Relaxed structures: Fm-3m NiO(100) on Pnnm FeSe2(101)

2 cells of NiO(100) on 1 of FeSe2(101), with [01-1] along [010]; the film is strained by +1.5% and −2.0% in the plane and +0.3% along its normal. The learned potential PET-MAD placed the film on the substrate, for up to three pairs of terminations. DFT then relaxed up to 6 Å on each side of the interface, with the rest of the substrate held and the rest of the film rigid, and the same atoms of each slab alone.

The interface (16 Fe, 36 Ni, 36 O and 32 Se atoms), relaxed in r2SCAN+rVV10:
120
Lattice="5.745 0 0 0 5.9593 0 0 0 56" pbc="T T F"
Se 2.106 2.134 7.61
Se 0.755 5.115 7.607
Fe 2.791 0.012 8.333
Fe 0.078 2.991 8.332
Se 4.98 0.79 8.708
Se 3.631 3.77 8.706
Se 2.111 0.094 10.458
Se 0.758 3.074 10.457
Fe 0.002 0.926 11.018
Fe 2.87 3.907 11.018
Se 3.629 1.742 11.632
Se 4.986 4.72 11.632
Se 0.75 0.949 13.266
Se 2.122 3.929 13.266
Fe 2.873 1.764 13.876
Fe 0 4.744 13.876
Se 4.995 2.579 14.487
Se 3.623 5.559 14.487
Se 2.122 1.788 16.125
Se 0.75 4.768 16.125
Fe 0 2.603 16.735
Fe 2.873 5.583 16.735
Se 4.995 0.439 17.346
Se 3.623 3.418 17.346
Se 0.75 2.627 18.984
Se 2.122 5.607 18.984
Fe 0 0.463 19.595
Fe 2.873 3.442 19.595
Se 3.623 1.278 20.205
Se 4.995 4.257 20.205
Se 0.75 0.487 21.843
Se 2.122 3.466 21.843
Fe 2.873 1.302 22.454
Fe 0 4.281 22.454
Se 4.995 2.117 23.064
Se 3.623 5.096 23.064
Se 2.12 1.335 24.723
Se 0.752 4.315 24.723
Fe 5.744 2.147 25.333
Fe 2.874 5.126 25.334
Se 4.978 0.001 25.925
Se 3.64 2.981 25.923
Se 0.764 2.269 27.67
Se 2.11 5.25 27.674
Fe 5.684 0.067 28.133
Fe 2.935 3.049 28.131
Se 3.595 0.926 28.867
Se 5.025 3.905 28.865
Ni 2.896 0.772 31.388
O 1.438 2.272 31.449
Ni 5.722 3.751 31.391
O 1.434 5.254 31.449
Ni 0.014 0.781 31.488
O 4.311 2.269 31.532
Ni 2.87 3.761 31.488
O 4.306 5.247 31.53
O 2.853 0.781 33.519
O 5.736 0.78 33.539
Ni 1.427 2.271 33.508
Ni 4.3 2.27 33.538
O 2.853 3.76 33.537
O 5.744 3.761 33.521
Ni 4.299 5.249 33.536
Ni 1.426 5.251 33.508
Ni 2.85 0.783 35.603
Ni 5.727 0.783 35.612
O 1.416 2.272 35.61
O 4.288 2.273 35.615
Ni 2.85 3.762 35.612
Ni 5.728 3.762 35.603
O 1.416 5.253 35.61
O 4.288 5.252 35.615
O 2.845 0.783 37.687
O 5.717 0.783 37.687
Ni 1.408 2.272 37.687
Ni 4.281 2.272 37.687
O 2.845 3.762 37.687
O 5.717 3.762 37.687
Ni 1.408 5.252 37.687
Ni 4.281 5.252 37.687
Ni 2.839 0.783 39.768
Ni 5.712 0.783 39.768
O 1.403 2.272 39.768
O 4.276 2.272 39.768
Ni 2.839 3.762 39.768
Ni 5.712 3.762 39.768
O 1.403 5.252 39.768
O 4.276 5.252 39.768
O 2.834 0.783 41.85
O 5.707 0.783 41.85
Ni 1.398 2.272 41.85
Ni 4.271 2.272 41.85
O 2.834 3.762 41.85
O 5.707 3.762 41.85
Ni 1.398 5.252 41.85
Ni 4.271 5.252 41.85
O 1.397 2.272 43.944
O 4.27 2.272 43.943
O 1.397 5.252 43.944
O 4.27 5.252 43.943
Ni 2.833 0.783 43.962
Ni 5.706 0.783 43.961
Ni 2.833 3.762 43.962
Ni 5.706 3.762 43.961
O 2.831 0.782 46.048
O 5.704 0.782 46.047
O 2.831 3.762 46.048
O 5.704 3.762 46.047
Ni 1.395 2.272 46.067
Ni 4.268 2.272 46.067
Ni 1.395 5.252 46.067
Ni 4.268 5.252 46.067
Ni 2.832 0.783 48.168
Ni 5.704 0.783 48.167
O 1.395 2.272 48.18
O 4.268 2.272 48.18
Ni 2.832 3.762 48.168
Ni 5.704 3.762 48.167
O 1.395 5.252 48.18
O 4.268 5.252 48.18

The strained slab of Fm-3m NiO(100) alone (36 Ni and 36 O atoms), relaxed in r2SCAN+rVV10:
72
Lattice="5.745 0 0 0 5.9593 0 0 0 30.24" pbc="T T F"
Ni 0.003 0.787 6.806
Ni 2.876 0.787 6.806
O 1.436 2.277 6.791
O 4.308 2.277 6.791
Ni 0.003 3.767 6.806
Ni 2.876 3.767 6.806
O 1.436 5.257 6.791
O 4.308 5.257 6.791
Ni 1.428 2.277 8.849
Ni 4.3 2.277 8.849
Ni 1.427 5.257 8.849
Ni 4.3 5.257 8.849
O 2.862 0.787 8.864
O 5.735 0.787 8.864
O 2.862 3.767 8.864
O 5.735 3.767 8.864
Ni 2.865 0.788 10.947
Ni 5.737 0.788 10.947
Ni 2.865 3.768 10.947
Ni 5.737 3.768 10.947
O 1.428 2.278 10.95
O 4.301 2.278 10.95
O 1.429 5.258 10.95
O 4.301 5.258 10.95
O 2.866 0.789 13.039
O 5.738 0.789 13.039
Ni 1.429 2.278 13.039
Ni 4.302 2.278 13.039
O 2.866 3.768 13.039
O 5.738 3.768 13.039
Ni 1.429 5.258 13.039
Ni 4.302 5.258 13.039
Ni 2.861 0.789 15.12
Ni 5.733 0.789 15.12
O 1.424 2.278 15.12
O 4.297 2.278 15.12
Ni 2.861 3.768 15.12
Ni 5.733 3.768 15.12
O 1.424 5.258 15.12
O 4.297 5.258 15.12
O 2.856 0.789 17.201
O 5.728 0.789 17.201
Ni 1.419 2.278 17.201
Ni 4.292 2.278 17.201
O 2.856 3.768 17.201
O 5.728 3.768 17.201
Ni 1.419 5.258 17.201
Ni 4.292 5.258 17.201
Ni 2.854 0.789 19.314
Ni 5.727 0.789 19.313
O 1.418 2.278 19.296
O 4.291 2.278 19.295
Ni 2.854 3.768 19.314
Ni 5.727 3.768 19.313
O 1.418 5.258 19.296
O 4.291 5.258 19.295
O 2.852 0.788 21.4
O 5.725 0.788 21.399
Ni 1.417 2.278 21.419
Ni 4.289 2.278 21.419
O 2.852 3.768 21.4
O 5.725 3.768 21.399
Ni 1.417 5.258 21.419
Ni 4.289 5.258 21.419
Ni 2.853 0.789 23.52
Ni 5.725 0.789 23.519
O 1.416 2.278 23.532
O 4.289 2.278 23.531
Ni 2.853 3.768 23.52
Ni 5.725 3.768 23.519
O 1.416 5.258 23.532
O 4.289 5.258 23.531
